Relaxed structures from a DFT study of CCCHCCF adsorbed on Al-terminated θ-CuAl2(001)

They can include metastable forms and reference structures, such as a clean host or a free molecule. Learned potentials proposed many of the starting structures, and made any amorphous part.

A slab (Al64C5Cu24FH), relaxed in rev-vdW-DF2 with the first 48 atoms held:
95
Lattice="12.0884 0 0 0 12.0884 0 0 0 25" pbc="T T F"
Al 3.979 0.957 6
Al 10.023 0.957 6
Al 0.957 2.065 6
Al 7.001 2.065 6
Al 5.088 3.979 6
Al 11.132 3.979 6
Al 2.065 5.088 6
Al 8.11 5.088 6
Al 3.979 7.001 6
Al 10.023 7.001 6
Al 0.957 8.11 6
Al 7.001 8.11 6
Al 5.088 10.023 6
Al 11.132 10.023 6
Al 2.065 11.132 6
Al 8.11 11.132 6
Cu 0 0 7.218
Cu 6.044 0 7.218
Cu 3.022 3.022 7.218
Cu 9.066 3.022 7.218
Cu 0 6.044 7.218
Cu 6.044 6.044 7.218
Cu 3.022 9.066 7.218
Cu 9.066 9.066 7.218
Al 2.065 0.957 8.435
Al 8.11 0.957 8.435
Al 5.088 2.065 8.435
Al 11.132 2.065 8.435
Al 0.957 3.979 8.435
Al 7.001 3.979 8.435
Al 3.979 5.088 8.435
Al 10.023 5.088 8.435
Al 2.065 7.001 8.435
Al 8.11 7.001 8.435
Al 5.088 8.11 8.435
Al 11.132 8.11 8.435
Al 0.957 10.023 8.435
Al 7.001 10.023 8.435
Al 3.979 11.132 8.435
Al 10.023 11.132 8.435
Cu 0 0 9.653
Cu 6.044 0 9.653
Cu 3.022 3.022 9.653
Cu 9.066 3.022 9.653
Cu 0 6.044 9.653
Cu 6.044 6.044 9.653
Cu 3.022 9.066 9.653
Cu 9.066 9.066 9.653
Al 3.956 0.943 10.816
Al 10.028 0.957 10.833
Al 0.95 2.063 10.837
Al 6.98 2.085 10.812
Al 11.152 3.959 10.782
Al 2.065 5.115 10.784
Al 3.97 6.995 10.792
Al 9.98 6.966 10.809
Al 7.005 8.088 10.793
Al 5.133 9.996 10.791
Al 11.167 10.004 10.824
Al 2.059 11.126 10.816
Al 8.13 11.154 10.813
Al 5.065 3.982 10.877
Al 8.1 5.103 10.87
Al 0.986 8.122 10.902
Cu 9.064 3.049 12.13
Cu 0.024 6.066 12.094
Cu 3.089 9.095 12.059
Cu 9.036 9.086 12.096
Cu 6.059 12.081 12.109
Cu 3.001 3.082 12.16
Cu 6.006 6.006 12.164
Cu 0.025 12.025 12.184
Al 11.101 8.168 12.957
Al 2.128 0.96 13.107
Al 8.109 0.971 13.128
Al 5.059 2.033 13.142
Al 11.157 2.082 13.121
Al 6.907 3.863 13.097
Al 0.886 3.985 13.117
Al 10.077 5.053 13.104
Al 3.674 5.37 13.071
Al 5.067 8.091 13.147
Al 6.943 9.983 13.1
Al 4.037 11.163 13.096
Al 9.943 11.205 13.085
Al 7.862 7.198 13.262
Al 1.887 7.37 13.449
Al 1.416 10.322 13.431
C 9.261 6.362 14.425
C 11.879 8.299 14.791
C 1.03 8.931 14.871
C 10.078 6.9 15.257
C 11.129 7.591 15.78
F 1.65 9.005 16.126
H 11.408 7.557 16.836

A slab (Al64C5Cu24FH), relaxed in rev-vdW-DF2 with the first 48 atoms held:
95
Lattice="12.0884 0 0 0 12.0884 0 0 0 25" pbc="T T F"
Al 3.979 0.957 6
Al 10.023 0.957 6
Al 0.957 2.065 6
Al 7.001 2.065 6
Al 5.088 3.979 6
Al 11.132 3.979 6
Al 2.065 5.088 6
Al 8.11 5.088 6
Al 3.979 7.001 6
Al 10.023 7.001 6
Al 0.957 8.11 6
Al 7.001 8.11 6
Al 5.088 10.023 6
Al 11.132 10.023 6
Al 2.065 11.132 6
Al 8.11 11.132 6
Cu 0 0 7.218
Cu 6.044 0 7.218
Cu 3.022 3.022 7.218
Cu 9.066 3.022 7.218
Cu 0 6.044 7.218
Cu 6.044 6.044 7.218
Cu 3.022 9.066 7.218
Cu 9.066 9.066 7.218
Al 2.065 0.957 8.435
Al 8.11 0.957 8.435
Al 5.088 2.065 8.435
Al 11.132 2.065 8.435
Al 0.957 3.979 8.435
Al 7.001 3.979 8.435
Al 3.979 5.088 8.435
Al 10.023 5.088 8.435
Al 2.065 7.001 8.435
Al 8.11 7.001 8.435
Al 5.088 8.11 8.435
Al 11.132 8.11 8.435
Al 0.957 10.023 8.435
Al 7.001 10.023 8.435
Al 3.979 11.132 8.435
Al 10.023 11.132 8.435
Cu 0 0 9.653
Cu 6.044 0 9.653
Cu 3.022 3.022 9.653
Cu 9.066 3.022 9.653
Cu 0 6.044 9.653
Cu 6.044 6.044 9.653
Cu 3.022 9.066 9.653
Cu 9.066 9.066 9.653
Al 10 0.94 10.795
Al 0.936 2.104 10.829
Al 6.995 2.072 10.832
Al 5.101 3.964 10.817
Al 2.057 5.094 10.782
Al 8.117 5.109 10.814
Al 3.952 6.973 10.81
Al 0.944 8.131 10.79
Al 6.999 8.125 10.82
Al 5.099 10.016 10.784
Al 11.152 10.031 10.795
Al 8.111 11.142 10.831
Al 3.936 0.919 10.863
Al 11.141 4.003 10.852
Al 10.015 7.023 10.863
Al 2.067 11.118 10.886
Cu 0.009 0.002 12.093
Cu 3.024 3.013 12.105
Cu 9.087 3.036 12.137
Cu 6.015 6.05 12.121
Cu 12.042 6.101 12.147
Cu 3.03 9.03 12.069
Cu 6.004 0.007 12.158
Cu 9.105 9.086 12.15
Al 8.145 0.929 13.116
Al 5.144 2.144 13.101
Al 11.15 2.097 13.075
Al 6.995 3.986 13.125
Al 3.917 5.125 13.093
Al 9.907 5.195 13.095
Al 2.051 7.017 13.122
Al 8.066 7.032 13.145
Al 5.117 8.146 13.084
Al 11.366 8.382 13.072
Al 6.99 10 13.113
Al 10.03 11.187 13.121
Al 1.937 1.086 13.205
Al 1.109 4.217 13.212
Al 4.091 10.948 13.214
Al 1.22 10.206 13.38
C 2.611 11.378 14.51
C 0.213 3.002 14.605
C 1.047 1.913 14.835
C 2.159 0.056 15.447
F 11.599 3.602 15.674
C 1.434 1.116 15.937
H 1.174 1.268 16.987

A slab (Al64C5Cu24FH), relaxed in rev-vdW-DF2 with the first 48 atoms held:
95
Lattice="12.0884 0 0 0 12.0884 0 0 0 25" pbc="T T F"
Al 3.979 0.957 6
Al 10.023 0.957 6
Al 0.957 2.065 6
Al 7.001 2.065 6
Al 5.088 3.979 6
Al 11.132 3.979 6
Al 2.065 5.088 6
Al 8.11 5.088 6
Al 3.979 7.001 6
Al 10.023 7.001 6
Al 0.957 8.11 6
Al 7.001 8.11 6
Al 5.088 10.023 6
Al 11.132 10.023 6
Al 2.065 11.132 6
Al 8.11 11.132 6
Cu 0 0 7.218
Cu 6.044 0 7.218
Cu 3.022 3.022 7.218
Cu 9.066 3.022 7.218
Cu 0 6.044 7.218
Cu 6.044 6.044 7.218
Cu 3.022 9.066 7.218
Cu 9.066 9.066 7.218
Al 2.065 0.957 8.435
Al 8.11 0.957 8.435
Al 5.088 2.065 8.435
Al 11.132 2.065 8.435
Al 0.957 3.979 8.435
Al 7.001 3.979 8.435
Al 3.979 5.088 8.435
Al 10.023 5.088 8.435
Al 2.065 7.001 8.435
Al 8.11 7.001 8.435
Al 5.088 8.11 8.435
Al 11.132 8.11 8.435
Al 0.957 10.023 8.435
Al 7.001 10.023 8.435
Al 3.979 11.132 8.435
Al 10.023 11.132 8.435
Cu 0 0 9.653
Cu 6.044 0 9.653
Cu 3.022 3.022 9.653
Cu 9.066 3.022 9.653
Cu 0 6.044 9.653
Cu 6.044 6.044 9.653
Cu 3.022 9.066 9.653
Cu 9.066 9.066 9.653
Al 9.999 0.934 10.842
Al 3.978 0.951 10.828
Al 0.953 2.093 10.848
Al 7.004 2.062 10.793
Al 5.109 3.953 10.812
Al 11.158 3.975 10.847
Al 2.041 5.063 10.838
Al 8.13 5.104 10.809
Al 3.943 6.965 10.81
Al 10.018 7.001 10.829
Al 0.93 8.131 10.813
Al 6.988 8.116 10.827
Al 5.093 10.01 10.827
Al 11.128 10.027 10.795
Al 2.08 11.152 10.81
Al 8.128 11.151 10.871
Cu 0.013 0.007 12.09
Cu 3.02 3.032 12.139
Cu 9.071 3.037 12.088
Cu 0.009 6.043 12.138
Cu 6.056 6.03 12.119
Cu 3.007 9.079 12.119
Cu 9.048 9.086 12.139
Cu 6.062 12.07 12.139
Al 11.186 2.123 12.995
Al 2.103 0.935 13.124
Al 5.122 2.08 13.117
Al 6.994 3.946 13.108
Al 4.012 5.13 13.094
Al 9.999 5.126 13.123
Al 2.107 7.033 13.093
Al 8.142 6.965 13.112
Al 5.066 8.088 13.122
Al 11.146 8.145 13.117
Al 6.901 9.924 13.089
Al 0.923 10.017 13.109
Al 3.94 11.165 13.111
Al 7.968 1.099 13.215
Al 10.159 10.999 13.212
Al 1.378 4.399 13.478
C 9.341 0.282 14.426
C 11.674 2.615 14.853
C 0.541 3.566 15.062
C 10.037 0.98 15.267
C 10.904 1.849 15.819
F 0.882 3.907 16.361
H 11.024 1.972 16.899

A slab (Al64C5Cu24FH), relaxed in rev-vdW-DF2 with the first 48 atoms held:
95
Lattice="12.0884 0 0 0 12.0884 0 0 0 25" pbc="T T F"
Al 3.979 0.957 6
Al 10.023 0.957 6
Al 0.957 2.065 6
Al 7.001 2.065 6
Al 5.088 3.979 6
Al 11.132 3.979 6
Al 2.065 5.088 6
Al 8.11 5.088 6
Al 3.979 7.001 6
Al 10.023 7.001 6
Al 0.957 8.11 6
Al 7.001 8.11 6
Al 5.088 10.023 6
Al 11.132 10.023 6
Al 2.065 11.132 6
Al 8.11 11.132 6
Cu 0 0 7.218
Cu 6.044 0 7.218
Cu 3.022 3.022 7.218
Cu 9.066 3.022 7.218
Cu 0 6.044 7.218
Cu 6.044 6.044 7.218
Cu 3.022 9.066 7.218
Cu 9.066 9.066 7.218
Al 2.065 0.957 8.435
Al 8.11 0.957 8.435
Al 5.088 2.065 8.435
Al 11.132 2.065 8.435
Al 0.957 3.979 8.435
Al 7.001 3.979 8.435
Al 3.979 5.088 8.435
Al 10.023 5.088 8.435
Al 2.065 7.001 8.435
Al 8.11 7.001 8.435
Al 5.088 8.11 8.435
Al 11.132 8.11 8.435
Al 0.957 10.023 8.435
Al 7.001 10.023 8.435
Al 3.979 11.132 8.435
Al 10.023 11.132 8.435
Cu 0 0 9.653
Cu 6.044 0 9.653
Cu 3.022 3.022 9.653
Cu 9.066 3.022 9.653
Cu 0 6.044 9.653
Cu 6.044 6.044 9.653
Cu 3.022 9.066 9.653
Cu 9.066 9.066 9.653
Al 8.176 5.136 10.745
Al 10.009 0.929 10.801
Al 3.978 0.953 10.791
Al 0.94 2.108 10.835
Al 6.954 2.073 10.848
Al 11.113 4.005 10.837
Al 2.071 5.09 10.819
Al 3.966 6.978 10.78
Al 6.978 8.137 10.782
Al 5.088 10.011 10.825
Al 11.156 10.003 10.812
Al 2.091 11.14 10.82
Al 8.125 11.115 10.831
Al 5.059 3.995 10.9
Al 10.058 6.993 10.855
Al 0.97 8.09 10.876
Cu 6.06 6.073 12.032
Cu 0.03 0.023 12.112
Cu 9.055 2.994 12.102
Cu 3.029 9.035 12.134
Cu 9.079 9.039 12.145
Cu 6.074 12.058 12.127
Cu 3.064 3.072 12.173
Cu 0.009 6.05 12.204
Al 7.021 4.024 12.939
Al 8.156 6.941 12.999
Al 2.126 0.939 13.092
Al 8.197 0.851 13.084
Al 11.142 2.055 13.112
Al 0.949 3.934 13.135
Al 2.313 6.786 13.074
Al 11.222 8.208 13.116
Al 6.929 9.914 13.098
Al 0.976 10.049 13.131
Al 3.967 11.133 13.11
Al 10.066 11.124 13.129
Al 4.972 1.863 13.192
Al 5.077 8.036 13.153
Al 10.285 4.776 13.395
Al 4.253 5.006 13.497
C 8.757 5.569 14.391
C 5.966 2.948 14.578
C 5.653 4.273 14.844
C 7.751 5.368 15.196
F 6.951 2.311 15.361
C 6.509 5.159 15.666
H 6.085 5.748 16.483

A slab (Al64C5Cu24FH), relaxed in rev-vdW-DF2 with the first 48 atoms held:
95
Lattice="12.0884 0 0 0 12.0884 0 0 0 25" pbc="T T F"
Al 3.979 0.957 6
Al 10.023 0.957 6
Al 0.957 2.065 6
Al 7.001 2.065 6
Al 5.088 3.979 6
Al 11.132 3.979 6
Al 2.065 5.088 6
Al 8.11 5.088 6
Al 3.979 7.001 6
Al 10.023 7.001 6
Al 0.957 8.11 6
Al 7.001 8.11 6
Al 5.088 10.023 6
Al 11.132 10.023 6
Al 2.065 11.132 6
Al 8.11 11.132 6
Cu 0 0 7.218
Cu 6.044 0 7.218
Cu 3.022 3.022 7.218
Cu 9.066 3.022 7.218
Cu 0 6.044 7.218
Cu 6.044 6.044 7.218
Cu 3.022 9.066 7.218
Cu 9.066 9.066 7.218
Al 2.065 0.957 8.435
Al 8.11 0.957 8.435
Al 5.088 2.065 8.435
Al 11.132 2.065 8.435
Al 0.957 3.979 8.435
Al 7.001 3.979 8.435
Al 3.979 5.088 8.435
Al 10.023 5.088 8.435
Al 2.065 7.001 8.435
Al 8.11 7.001 8.435
Al 5.088 8.11 8.435
Al 11.132 8.11 8.435
Al 0.957 10.023 8.435
Al 7.001 10.023 8.435
Al 3.979 11.132 8.435
Al 10.023 11.132 8.435
Cu 0 0 9.653
Cu 6.044 0 9.653
Cu 3.022 3.022 9.653
Cu 9.066 3.022 9.653
Cu 0 6.044 9.653
Cu 6.044 6.044 9.653
Cu 3.022 9.066 9.653
Cu 9.066 9.066 9.653
Al 3.968 0.936 10.818
Al 7.001 2.065 10.793
Al 5.107 3.949 10.816
Al 2.06 5.082 10.783
Al 8.12 5.091 10.82
Al 3.953 6.975 10.82
Al 10.003 6.991 10.819
Al 0.928 8.129 10.817
Al 6.98 8.107 10.822
Al 5.085 10.001 10.822
Al 11.132 10.023 10.793
Al 2.068 11.143 10.82
Al 10.011 0.946 10.863
Al 0.937 2.093 10.871
Al 11.159 3.959 10.872
Al 8.119 11.142 10.851
Cu 0.001 0.03 12.114
Cu 3.029 3.005 12.113
Cu 9.095 3.024 12.114
Cu 6.035 6.015 12.127
Cu 12.071 6.05 12.114
Cu 2.993 9.057 12.127
Cu 9.034 9.068 12.126
Cu 6.045 12.055 12.126
Al 2.109 0.919 13.118
Al 5.122 2.063 13.108
Al 6.988 3.925 13.108
Al 3.953 5.101 13.091
Al 9.982 5.134 13.117
Al 2.079 6.975 13.091
Al 8.118 6.962 13.115
Al 5.061 8.082 13.126
Al 11.131 8.146 13.108
Al 6.897 9.919 13.088
Al 0.903 10.012 13.109
Al 3.937 11.142 13.114
Al 7.994 1.03 13.162
Al 1.199 4.221 13.246
Al 10.089 11.025 13.156
Al 11.035 1.97 13.279
C 9.161 0.1 14.58
C 0.243 3.256 14.62
C 10.138 1.072 14.868
C 11.673 2.598 15.471
F 8.493 11.516 15.639
C 10.74 1.667 15.965
H 10.561 1.48 17.026
